Relaxed structures: In0.25Al0.1875Ga0.5625As/In0.0625Ga0.9375As0.75P0.25 on GaAs(001)

Each layer is strained to the substrate's lattice, and an alloy is one quasirandom cell.

A superlattice of the two layers (Al5As43Ga34In9P5), relaxed in r2SCAN:
96
Lattice="7.9917 0 0 0 7.9917 0 0 0 34.3989" pbc="T T T"
Ga 7.97 4.021 0.734
Ga 4.021 4.014 0.812
In 4.017 7.985 0.762
In 7.975 7.978 0.758
As 1.969 4.084 2.141
As 6.03 3.999 2.238
As 1.997 7.891 2.342
As 5.998 0.008 2.429
In 1.967 2.05 3.739
Al 6.022 2.05 3.741
Ga 1.97 5.93 3.735
Al 6.014 5.95 3.732
As 3.993 5.88 5.1
As 4.09 2.104 5.187
As 7.987 5.974 5.198
As 7.896 1.998 5.291
Ga 4.005 4.014 6.649
In 4.007 7.966 6.642
Ga 7.98 4.008 6.652
Ga 7.981 7.962 6.664
As 1.995 3.996 8.045
As 5.993 4.002 8.06
As 1.909 7.989 8.165
As 6.085 7.978 8.186
Ga 1.975 2.04 9.519
Al 6.013 2.038 9.514
Ga 1.975 5.95 9.516
Ga 6.01 5.944 9.51
As 3.998 2.072 10.895
As 4.006 5.921 10.878
As 7.975 5.893 10.93
As 7.984 2.102 10.951
Ga 4.007 4.009 12.368
In 4.024 7.981 12.443
Ga 7.977 4.012 12.452
In 7.96 7.981 12.455
As 2.029 4.079 13.788
As 5.955 3.998 13.867
As 2.001 7.893 14.018
As 5.987 0.011 14.133
In 2.025 2.059 15.404
Al 5.964 2.08 15.408
Ga 2.033 5.919 15.391
Al 5.971 5.923 15.394
As 0.008 5.849 16.751
As 7.895 2.137 16.853
As 4.001 5.954 16.862
As 4.089 2.031 16.957
In 7.972 7.963 18.24
Ga 4.016 7.97 18.279
Ga 0.028 4.021 18.354
Ga 3.97 4.016 18.362
P 1.999 4.001 19.697
As 2.081 7.99 19.734
As 5.995 4.022 19.752
As 5.912 7.973 19.796
Ga 5.977 2.012 21.15
Ga 2.015 2.052 21.071
Ga 2.012 5.944 21.073
Ga 5.979 5.986 21.188
As 0.028 2.002 22.5
As 3.968 2.014 22.541
As 0.035 5.991 22.515
As 3.959 5.98 22.54
Ga 0.06 0.003 23.914
Ga 0.054 3.994 23.92
Ga 3.941 4.003 23.942
Ga 3.937 7.986 23.936
P 2.001 4 25.281
As 5.99 4.004 25.269
P 1.989 7.986 25.293
As 6.003 7.982 25.287
Ga 2.008 2.004 26.58
Ga 1.972 5.984 26.614
Ga 5.981 2.013 26.662
Ga 6.028 5.975 26.7
As 3.967 1.995 28.05
As 0.027 2.082 27.979
P 0.03 5.911 27.975
As 3.973 6.002 28.053
Ga 0.062 4.042 29.412
In 0.018 7.953 29.447
Ga 3.978 0.004 29.475
Ga 3.937 3.998 29.453
P 1.992 4.009 30.816
As 6.002 3.998 30.773
As 5.906 0.008 30.947
As 2.086 0.001 30.989
Ga 5.972 5.937 32.24
Ga 2.007 2.106 32.25
Ga 5.984 2.064 32.269
Ga 2.022 5.898 32.259
As 7.976 5.905 33.611
As 0.003 2.096 33.651
As 3.993 2.126 33.685
As 4.015 5.875 33.668
